Relaxed structures from a DFT study of an O vacancy near the interface of amorphous Al2O3 on amorphous InGaZnO4

They can include metastable forms and reference structures, such as a clean host or a free molecule. Learned potentials proposed many of the starting structures, and made any amorphous part.

A periodic cell (Al104Ga40In40O315Zn40, charge +1, net moment 1 μB), relaxed in HSE06:
539
Lattice="11 11 0 -11 11 0 0 0 25.6374" pbc="T T T"
O 7.599 9.468 0.239
O 0.271 9.898 0.242
O 0.269 20.903 0.245
Ga -2.697 3.763 0.287
O -3.4 9.454 0.252
Ga -2.695 14.721 0.325
In 2.608 3.961 0.514
Zn 6.928 11.257 0.493
In 2.599 14.929 0.506
O -5.285 7.177 0.631
Zn -4.122 11.208 0.622
Zn 3.602 11.559 0.596
O 5.688 7.249 0.721
Zn -7.441 11.539 0.668
Ga -5.298 5.3 1.072
O -2.027 5.341 1.054
In -0.051 6.123 1.114
In -7.406 7.505 1.057
In 3.553 7.523 1.108
O 1.387 7.708 1.137
In -1.571 9.057 1.089
Ga -5.294 16.337 1.093
O -1.992 16.291 1.078
In -0.021 17.108 1.142
O 1.404 18.69 1.103
In -1.58 20.059 1.1
O -5.117 14.231 1.2
O 5.891 14.239 1.162
O 3.853 5.419 1.336
O 3.849 16.385 1.287
O 3.383 9.775 1.472
O -1.925 2.688 1.588
Zn -0.009 2.883 1.623
O -7.626 9.783 1.556
O -7.908 13.214 1.632
O 3.079 13.165 1.629
O -1.921 13.644 1.639
Zn -0.013 13.842 1.631
O 0.428 0.96 1.725
Zn -9.498 9.617 1.807
Zn 1.51 9.666 1.81
O 0.419 11.915 1.756
O 5.729 11.358 2.05
O 0.902 4.494 2.208
O 0.942 15.417 2.179
O -5.213 11.278 2.268
O -1.252 7.49 2.539
Ga 5.899 13.095 2.542
O -1.295 18.477 2.537
O -2.114 10.475 2.605
O 8.914 10.473 2.625
Ga -5.146 13.076 2.572
O -4.593 5.551 2.862
Zn -2.53 5.761 2.926
O -4.604 16.627 2.893
Zn -2.525 16.756 2.919
O -6.643 7.695 3.062
Ga 10.482 11.273 3.121
O 4.253 7.849 3.244
In 4.579 9.989 3.174
Ga -0.563 11.261 3.154
In -6.644 9.867 3.419
Ga 2.936 12.918 3.426
Ga -8.092 12.991 3.43
Zn -2.121 2.803 3.511
O 0.53 9.695 3.529
O 0.5 20.676 3.496
Zn -2.124 13.803 3.555
O 1.164 17.659 3.674
O 1.237 6.744 3.826
O 7.203 12.921 3.823
O -3.813 12.976 3.846
O -6.343 13.643 3.891
O 4.671 13.581 3.871
Ga 1.428 15.803 3.935
Ga -0.155 18.91 3.936
Ga 1.389 4.85 3.978
Ga -0.157 7.937 3.961
Zn 5.06 15.625 3.995
Zn -5.942 15.66 4.016
O 3.08 11.178 4.088
O -8.028 11.307 4.103
O -1.724 4.514 4.245
O 6.258 9.457 4.231
In -4.92 7.326 4.283
In 6.115 7.4 4.304
In -3.502 10.881 4.262
O -1.732 15.524 4.26
Zn 2.967 18.075 4.275
O -0.892 1.457 4.45
O 1.695 2.96 4.357
O -4.894 9.389 4.39
In 7.713 10.919 4.402
O 1.74 13.898 4.361
Zn 3.023 7.074 4.479
O -0.856 12.423 4.542
O 3.267 16.119 4.545
O 3.253 5.116 4.577
O -3.056 6.908 5.034
Zn -9.298 10.112 5.016
Zn 1.744 10.145 5.006
O -3.074 17.931 5.133
O -7.928 8.78 5.152
Ga 5.74 13.314 5.516
Ga -5.253 13.352 5.524
O 6.211 15.115 5.523
Zn 0.108 2.77 5.628
O -4.802 15.169 5.566
O -2.169 10.075 5.671
Zn 0.155 13.855 5.652
O -0.27 19.028 5.726
O -0.305 8.065 5.752
O 0.874 15.804 5.811
O 0.829 4.804 5.857
In -2.759 4.992 5.941
O 8.942 10.133 5.875
O 5.016 6.819 6.044
O -4.319 11.881 6.04
In -2.724 16.001 5.979
O -5.876 6.768 6.105
O 6.656 11.841 6.053
In 2.769 3.915 6.324
In 2.815 14.943 6.316
O -6.848 13.237 6.562
O 4.147 13.23 6.555
Zn 0.292 6.445 6.686
In -2.264 8.199 6.657
O 0.94 10.661 6.691
In -1.164 11.483 6.741
Zn 0.359 17.438 6.682
In -2.195 19.191 6.705
O -9.985 10.636 6.767
In -7.005 8.247 6.946
In 3.842 8.206 6.978
O -1.251 2.487 7.136
In 9.99 11.384 7.131
Zn -8.207 11.831 7.096
Zn 2.738 11.869 7.11
O -1.244 13.561 7.093
O 1.484 2.437 7.165
O 4.118 10.284 7.244
O 1.507 13.482 7.182
O -6.744 10.329 7.342
O -1.58 6.228 7.356
Zn -5.373 16.321 7.361
Zn 5.645 16.337 7.396
O -1.505 17.21 7.381
O 1.785 7.588 7.588
O 1.864 18.534 7.588
O -3.556 4.407 7.786
O 7.064 8.746 7.811
O -3.945 8.769 7.819
In -4.555 10.797 7.765
In 6.471 10.77 7.779
O -3.542 15.427 7.812
O 3.965 4.436 7.949
Ga 0.846 9.199 7.853
Ga 0.949 20.128 7.859
O 3.986 15.43 7.959
O -2.527 11.395 8.391
O -0.844 8.877 8.478
O 8.416 11.361 8.537
In -2.923 13.548 8.54
Ga -6.61 13.674 8.524
Ga 4.392 13.674 8.527
O -0.78 19.885 8.462
In 8.062 13.547 8.552
O -4.933 12.88 8.659
O 6.06 12.873 8.652
In 0.248 3.022 8.772
In 0.26 14.007 8.798
Zn -2.448 5.513 9.002
Zn -2.39 16.5 9.018
O -6.751 8.262 9.061
O 4.212 8.275 9.053
O -7.662 12.116 9.092
O 3.342 12.1 9.078
O 5.877 6.072 9.245
Ga -7.081 10.153 9.224
Ga 3.887 10.163 9.167
O -0.076 0.97 9.311
O -5.075 6.047 9.298
O -8.987 9.676 9.338
O 1.967 9.694 9.316
O -0.023 12.025 9.417
O -1.534 3.817 9.64
Zn 2.224 7.572 9.611
In 6.31 8.091 9.637
Zn 2.285 18.507 9.574
In -4.673 8.092 9.652
O -1.526 14.796 9.652
O 5.669 10.371 9.81
O -5.303 10.372 9.879
O 1.628 3.892 10.012
Zn -9.356 11.468 10.002
O 1.647 14.899 10.026
Ga -1.022 7.929 10.081
Zn 1.669 11.466 10.07
Ga -0.999 18.939 10.074
O -2.68 7.063 10.214
O -2.667 18.066 10.198
Ga 4.678 5.265 10.355
O 0.462 6.927 10.412
In -1.604 11.189 10.412
O -6.521 14.406 10.35
O 4.487 14.39 10.366
Ga 4.708 16.248 10.395
O 0.48 17.928 10.4
In 9.378 11.229 10.52
Zn -4.955 12.311 10.566
Zn 6.029 12.307 10.558
O -3.026 12.694 10.669
O 7.946 12.751 10.707
O 3.187 6.385 10.779
O 3.214 17.369 10.794
Ga 2.832 3.001 11.165
Ga 2.836 14.014 11.194
O -1.256 9.357 11.284
O -1.248 20.354 11.288
In 1.191 5.329 11.62
O -8.904 12.389 11.602
In 1.185 16.331 11.622
In -1.849 3.083 11.71
O 2.146 12.391 11.653
In -1.838 14.019 11.722
O -7.591 9.331 11.841
O 3.382 9.332 11.834
O 5.419 5.907 12.011
Zn -3.5 6.364 11.987
Ga -6.774 7.485 11.998
Ga 4.216 7.491 11.982
O -5.086 8.428 11.991
O 5.897 8.45 11.975
Zn -3.483 17.342 11.966
O -5.578 5.896 12.052
O -0.043 3.682 12.301
O -5.79 12.212 12.27
O 5.222 12.193 12.271
O -0.042 14.678 12.3
Zn -5.966 10.305 12.356
Zn 4.996 10.302 12.386
O -2.896 15.619 12.449
O -0.899 1.013 12.472
O 2.816 4.2 12.53
O -2.902 4.647 12.476
O -0.906 12.009 12.507
O 2.815 15.216 12.552
Ga 0.898 1.232 12.963
Ga 0.896 12.235 12.974
Ga -1.2 8.927 13.092
Ga -1.197 19.908 13.092
O -2.701 7.784 13.246
O -2.709 18.775 13.229
Ga -8.707 9.104 13.315
Ga 2.279 9.1 13.318
Zn 4.343 4.861 13.428
O 0.536 8.269 13.425
O 0.543 19.273 13.428
O 3.253 7.346 13.514
Zn 4.344 15.854 13.459
O 3.25 18.351 13.524
O 0.584 5.613 13.648
O 0.569 16.618 13.646
Ga -5.05 13.019 13.701
Ga 5.964 13.003 13.7
Ga -4.317 8.448 13.808
Ga 6.677 8.442 13.792
O -3.187 13.193 13.767
O 7.825 13.191 13.779
O -9.489 10.745 13.867
O 1.506 10.741 13.873
O -5.122 14.822 14.019
O 5.879 14.802 14.029
Al 0.055 4 14.101
Al -3.27 4.085 14.102
O -4.748 10.2 14.081
O 6.251 10.193 14.085
Al 0.056 15 14.097
Al -3.265 15.084 14.085
O 0.832 2.403 14.334
O 0.848 13.415 14.336
O -1.49 9.983 14.564
O 9.508 9.985 14.552
Al 0.635 6.981 14.659
Al 0.639 17.983 14.658
In -1.699 12.088 14.78
In 9.302 12.089 14.797
O -1.585 3.835 14.864
O -1.585 14.827 14.859
O -3.561 5.597 15.073
O -7.92 9.235 15.106
O 3.086 9.231 15.097
O -3.553 16.596 15.06
O -5.275 7.62 15.246
O 5.724 7.61 15.234
O 4.117 5.69 15.338
Al -7.376 7.512 15.335
Al 3.627 7.506 15.326
O -5.673 12.459 15.389
O 5.337 12.453 15.39
O 4.12 16.698 15.351
O -0.814 7.255 15.606
Al -9.089 10.445 15.619
Al 1.919 10.444 15.621
O -0.817 18.261 15.598
O 1.965 6.768 15.748
Al -4.82 10.937 15.687
Al 6.186 10.929 15.691
O 3.055 3.384 15.796
O 3.06 14.39 15.797
Al -5.19 16.706 15.841
O 1.963 17.769 15.753
Al -5.19 5.724 15.862
O 0.671 4.25 16.014
Al -1.181 8.999 16.034
O 0.671 15.255 16.018
Al -1.189 20.002 16.027
Al 1.38 2.504 16.067
Al 2.448 5.039 16.069
Al -2.375 6.511 16.069
Al 1.382 13.509 16.067
Al 2.446 16.041 16.077
Al -2.374 17.508 16.065
O -3.175 11.325 16.222
O 7.833 11.315 16.227
O -2.824 8.278 16.346
O 8.171 8.274 16.344
O -8.778 11.991 16.302
O 2.224 11.994 16.296
O 0.451 9.679 16.365
Al -6.415 13.768 16.411
Al 4.594 13.773 16.401
O 0.44 20.686 16.367
O -0.509 1.877 16.475
O -0.509 12.877 16.474
Al -1.213 3.577 16.676
Al -1.218 14.573 16.675
O -5.482 9.761 16.806
O 5.52 9.751 16.802
O -5.273 15.116 16.785
O 5.73 15.124 16.792
Al -4.491 8.24 16.948
Al 6.501 8.224 16.942
O -2.075 5.159 17.204
O 8.057 13.825 17.246
O -2.079 16.158 17.201
O -7.056 7.669 17.291
O 3.948 7.664 17.284
O -2.945 13.827 17.251
O -4.343 6.414 17.38
O -4.347 17.4 17.372
Al -3.729 4.343 17.632
Al -3.735 15.345 17.631
O -8.287 10.172 17.708
O 2.718 10.172 17.696
O 2.503 5.204 17.84
Al -6.83 9.316 17.849
Al 4.172 9.31 17.844
Al -3.109 12.166 17.777
Al 7.895 12.165 17.779
O 2.499 16.207 17.848
O -6.725 12.945 17.926
O 4.28 12.946 17.912
O 1.521 2.587 18.042
O 1.521 13.589 18.038
Al 0.975 9.593 18.076
Al -8.38 12.055 18.141
Al 2.622 12.06 18.129
Al 0.969 20.595 18.08
Al 2.716 6.872 18.32
Al 2.711 17.876 18.324
O -0.682 3.529 18.491
O 1.368 7.955 18.549
O -0.686 14.527 18.491
O 1.359 18.955 18.548
O -0.811 9.107 18.567
O 6.475 11.546 18.632
O -4.526 11.555 18.644
Al -0.124 12.798 18.639
O -0.813 20.11 18.575
Al -0.122 1.803 18.651
Al 1.153 4.306 18.654
O -4.26 8.515 18.721
O 6.723 8.5 18.718
Al 1.143 15.307 18.653
O -10.146 11.219 18.832
O 0.86 11.217 18.824
O -1.687 11.826 18.757
O 9.314 11.836 18.767
O 0.124 5.756 18.901
O 0.114 16.757 18.9
Al -1.543 5.068 19.21
Al -3.793 6.804 19.159
Al -1.548 16.064 19.215
Al -3.801 17.794 19.159
O -3.534 4.766 19.335
O -2.054 6.85 19.325
Al -0.302 7.453 19.276
O -3.544 15.762 19.339
O -2.062 17.847 19.325
Al -0.31 18.452 19.277
Al -5.896 12.528 19.471
Al 5.109 12.531 19.453
O -6.457 9.359 19.629
O 4.538 9.358 19.627
Al -1.526 10.314 19.654
Al 9.48 10.32 19.657
Al -4.63 9.987 19.794
Al 6.369 9.982 19.786
O 3.459 6.742 19.927
O -7.674 11.899 19.884
O 3.327 11.907 19.867
O 3.448 17.749 19.933
O 1.896 4.244 20.341
O -5.057 6.407 20.348
O 1.871 15.248 20.346
O 0.457 1.935 20.444
O 5.949 6.405 20.368
O 0.447 12.929 20.435
O 5.987 13.824 20.425
O -3.014 10.188 20.503
O 7.986 10.173 20.49
O -5.027 13.824 20.457
Al -6.164 7.778 20.734
Al 4.835 7.78 20.734
Al -10.033 11.213 20.719
Al 0.964 11.209 20.71
O -8.946 9.768 20.849
O 2.062 9.766 20.846
Al -4.85 15.641 20.806
Al 6.148 15.641 20.785
O -1.223 4.721 20.935
Al -7.257 10.481 20.937
Al 3.741 10.497 20.913
O -5.44 11.375 20.877
O 5.56 11.379 20.861
O -1.237 15.723 20.944
O 0.107 7.492 21.002
Al 2.939 16.489 21.049
O 0.101 18.491 21.003
Al 2.952 5.49 21.055
O -0.564 10.384 21.082
O -0.569 21.4 21.093
Al 1.314 3.007 21.479
O -4.811 8.804 21.452
O 6.183 8.809 21.453
Al 1.29 14.005 21.478
O 4.367 15.59 21.625
O 4.376 4.6 21.659
Al 0.057 5.794 21.801
Al 1.661 8.18 21.773
Al -4.408 12.684 21.816
Al 6.602 12.691 21.794
Al 0.045 16.798 21.81
Al 1.656 19.181 21.771
O -7.394 8.249 22
O 3.608 8.214 22.013
O 1.818 6.286 22.143
Al -3.413 9.63 22.127
Al 7.593 9.625 22.117
O 1.813 17.287 22.147
O -2.74 13.357 22.249
O 8.273 13.362 22.227
O -3.805 4.877 22.286
O -3.812 15.868 22.32
Al -2.123 4.219 22.381
Al -2.123 15.211 22.4
O -9.999 11.486 22.529
O 0.989 11.488 22.519
O -8.301 13.47 22.518
O 2.686 13.467 22.501
O 0.446 3.986 22.629
O 0.419 14.974 22.638
O -7.14 10.936 22.745
O 3.846 10.931 22.715
Al -0.397 10.25 22.865
Al -6.853 14.389 22.932
Al 4.137 14.389 22.904
Al -0.395 21.25 22.873
O -1.947 9.085 22.98
O 9.05 9.079 22.985
O -4.011 11.119 22.998
O 6.985 11.115 22.97
O -1.21 5.953 23.078
O -5.386 13.421 23.131
O 5.627 13.461 23.084
O -1.225 16.954 23.087
O 0.763 8.869 23.275
Al -8.531 11.859 23.306
Al 2.461 11.857 23.29
O 0.759 19.866 23.275
O -5.959 6.465 23.586
Al -6.845 7.928 23.625
Al 4.141 7.907 23.646
Al -4.415 5.772 23.696
O 5.044 6.454 23.672
Al -5.653 10.841 23.709
Al 5.341 10.821 23.658
Al -4.408 16.765 23.734
Al -1.713 7.474 23.752
Al 8.73 12.749 23.839
Al -1.724 18.474 23.775
Al -2.299 12.727 23.861
O -1.673 3.554 24.185
O -3.408 7.17 24.182
O -5.62 9.14 24.245
O 5.363 9.137 24.241
O -1.011 11.525 24.177
O 9.997 11.534 24.173
O -1.687 14.539 24.209
O -3.417 18.171 24.225
Al 0.12 3.914 24.32
Al 0.103 14.9 24.334
O -6.923 14.498 24.701
O 4.064 14.486 24.674
O 2.82 8.024 24.77
O 2.837 19.055 24.755
O 2.138 11.52 24.945
Al 1.046 8.396 25.009
O -8.852 11.526 24.962
Al -5.278 13.659 25.031
Al 5.732 13.68 24.974
Al 1.045 19.393 25.007
O -4.304 4.607 25.07
O 5.19 11.849 25.095
O 7.514 12.966 25.131
O -4.299 15.633 25.135
O 1.025 5.108 25.224
O -0.726 7.662 25.222
Al -4.427 8.22 25.19
Al 6.549 8.232 25.211
O -5.808 11.824 25.193
O -3.496 12.961 25.177
O 1.015 16.094 25.222
O -0.73 18.66 25.236
O 0.57 2.557 25.336
O 0.558 13.538 25.348
Al 0.445 0.733 25.5
Al 0.438 11.72 25.497
